Relaxed crystal structures

HgInAsSe (R3m), relaxed in r2SCAN:
{"group": "R3m", "cell": {"a": 4.336, "c": 21.374}, "sites": [["Hg", "3a", 0, 0, 0], ["In", "3a", 0, 0, 0.4925], ["As", "3a", 0, 0, 0.1207], ["Se", "3a", 0, 0, 0.6157]]}

ZnInAsSe (I212121), relaxed in r2SCAN:
{"group": "I2_12_12_1", "cell": {"a": 5.912, "b": 5.935, "c": 11.71}, "sites": [["Zn", "4c", 0, 0.25, 0.1292], ["In", "4c", 0, 0.25, 0.6365], ["As", "4a", 0.78, 0, 0.25], ["Se", "4b", 0.25, 0.0175, 0]]}

In5As3Se3 (P31m), relaxed in r2SCAN:
{"group": "P31m", "cell": {"a": 7.387, "c": 6.909}, "sites": [["In", "2b", "1/3", "2/3", 0], ["In", "3c", 0.314, 0, 0.4865], ["As", "2b", "1/3", "2/3", 0.3796], ["As", "1a", 0, 0, 0.32], ["Se", "3c", 0.3246, 0, 0.8756]]}
